Relaxed point defects in BeZnGe2As4 (I-42m)

Each is one defect in a periodic cell, named by the atoms that it adds and removes. Nearby atoms may have rearranged, and its site needn't be the most stable one. Unless it was free, the lattice is the bulk crystal's, which may come from another functional.

One interstitial Be atom (As24Be7Ge12Zn6), relaxed in r2SCAN:
49
Lattice="2.7687 -8.306 -5.4933 2.7687 8.306 -5.4933 8.306 -2.7687 5.4933" pbc="T T T"
Ge 5.549 -2.776 -8.261
Ge 5.527 2.761 -8.243
As 6.981 -1.449 -6.772
As 4.046 1.452 -6.75
As 4.119 -4.065 -6.749
Zn 5.545 -5.545 -5.48
Be 2.799 -2.762 -5.522
Be 8.28 -2.766 -5.52
Zn 5.532 0.005 -5.496
Zn 5.545 5.529 -5.485
As 9.623 -1.473 -4.258
As 4.07 -6.992 -4.218
As 6.996 -4.072 -4.216
As 12.538 -4.077 -4.211
As 4.1 -1.471 -4.209
As 6.979 1.492 -4.245
As 4.079 4.063 -4.226
Ge 5.508 -2.823 -2.813
Ge 8.31 0.01 -2.843
Ge 5.537 -8.301 -2.745
Ge 8.242 -5.54 -2.715
Ge 11.053 -2.784 -2.743
Ge 2.817 -0.066 -2.685
Ge 5.509 2.739 -2.727
Ge 8.307 5.542 -2.736
As 4.216 -4.221 -1.288
As 9.748 -4.221 -1.257
As 6.847 -1.314 -1.334
As 9.767 1.343 -1.321
As 6.829 4.22 -1.269
As 9.754 -9.765 -1.239
As 6.808 -6.854 -1.211
As 1.296 -1.338 -1.242
As 4.263 1.289 -1.202
Zn 8.307 -8.297 0.002
Be 5.516 -5.505 -0.009
Zn 8.315 -2.744 -0.015
Be 5.592 -0.025 0.01
Be 8.333 -0.019 -0.03
Be 11.038 0.018 -0.022
Zn 8.319 2.803 -0.015
Be 11.071 5.529 -0.003
As 9.819 -6.862 1.226
As 6.834 -4.172 1.248
As 4.249 -1.312 1.28
As 9.76 -1.284 1.311
As 6.912 1.293 1.29
Ge 8.354 -5.499 2.653
Ge 8.324 0.003 2.805

One interstitial Be atom (As48Be13Ge24Zn12, charge +2), relaxed in r2SCAN:
97
Lattice="-8.306 -8.306 -5.4933 8.306 -8.306 -5.4933 5.5373 -5.5373 10.9866" pbc="T T T"
As 1.3 -15.311 -9.732
Ge 0.008 -13.843 -8.26
As 1.473 -18.061 -6.775
As -1.463 -15.128 -6.781
As 1.454 -12.528 -6.778
Zn 5.564 -11.044 -5.558
Be 2.771 -13.849 -5.538
Zn -0.003 -11.075 -5.512
As 4.107 -18.119 -4.269
As -1.503 -12.505 -4.268
As 1.431 -9.577 -4.267
As 1.466 -15.146 -4.172
As 4.069 -12.546 -4.17
As -4.087 -9.611 -4.237
As 6.991 -9.629 -4.224
As -1.469 -6.991 -4.238
As 4.078 -6.995 -4.231
Ge 2.765 -16.748 -2.775
Ge -0.14 -13.855 -2.776
Ge 5.672 -13.839 -2.774
Ge -2.788 -11.064 -2.754
Ge 8.326 -11.07 -2.759
Ge 2.78 -10.942 -2.772
Ge -5.538 -8.299 -2.765
Ge -0.015 -8.292 -2.757
Ge 5.547 -8.292 -2.766
Ge -2.778 -5.54 -2.761
Ge 2.767 -5.533 -2.763
Be 2.765 -13.844 -2.632
As 4.209 -15.284 -1.374
As 1.326 -12.405 -1.378
As 6.884 -12.367 -1.257
As -1.286 -9.793 -1.287
As 4.247 -9.726 -1.256
As -4.216 -6.864 -1.277
As 1.315 -6.848 -1.29
As -1.316 -4.24 -1.287
As 4.216 -4.22 -1.292
Zn 8.269 -8.327 -0.073
Be 5.526 -16.605 0.026
Zn 8.321 -13.857 0.004
Be 0.005 -11.092 0.028
Be 5.548 -11.064 -0.011
Zn -2.754 -8.33 -0.019
Zn 2.757 -8.293 0.006
Be 0.015 -5.53 -0.023
Be 5.512 -5.536 -0.022
Zn 2.768 -2.771 -0.006
Zn 2.769 -13.839 0.078
As -1.268 -6.881 1.222
As 4.219 -17.925 1.261
As 1.293 -15.316 1.259
As 6.844 -15.297 1.263
As -1.309 -12.409 1.262
As 4.243 -12.368 1.262
As 9.769 -12.396 1.264
As 1.319 -9.777 1.261
As 6.856 -9.751 1.27
As 4.22 -6.846 1.261
As 1.313 -4.227 1.257
Ge 2.769 -16.614 2.734
Ge 8.305 -16.621 2.725
Ge 5.535 -13.851 2.74
Ge 11.074 -13.857 2.74
Ge -0.002 -13.848 2.749
Ge -2.76 -11.096 2.741
Ge 2.758 -11.085 2.744
Ge 8.301 -11.093 2.726
Ge 0.01 -8.324 2.742
Ge 5.513 -8.315 2.735
Ge 2.758 -5.545 2.735
As 4.071 -15.152 4.212
As 9.595 -15.157 4.21
As 1.444 -12.53 4.221
As 6.985 -12.528 4.206
As 12.529 -12.541 4.211
As 9.598 -9.652 4.231
As -1.485 -9.601 4.209
As 4.071 -9.631 4.213
As 1.454 -7.004 4.213
As 6.955 -7.016 4.236
As 4.071 -4.087 4.204
Be 2.761 -13.841 5.487
Be 8.308 -13.826 5.472
Zn -0.027 -11.072 5.489
Zn 5.533 -11.077 5.486
Zn 11.083 -11.093 5.493
Be 2.761 -8.317 5.482
Be 8.297 -8.313 5.482
Zn 5.508 -5.534 5.499
Be 2.759 -2.789 5.473
As 1.448 -9.627 6.746
As 6.985 -9.619 6.752
As 4.067 -7.007 6.753
Ge 5.531 -8.307 8.228
As 6.846 -6.86 9.707
Be 5.532 -5.55 10.97
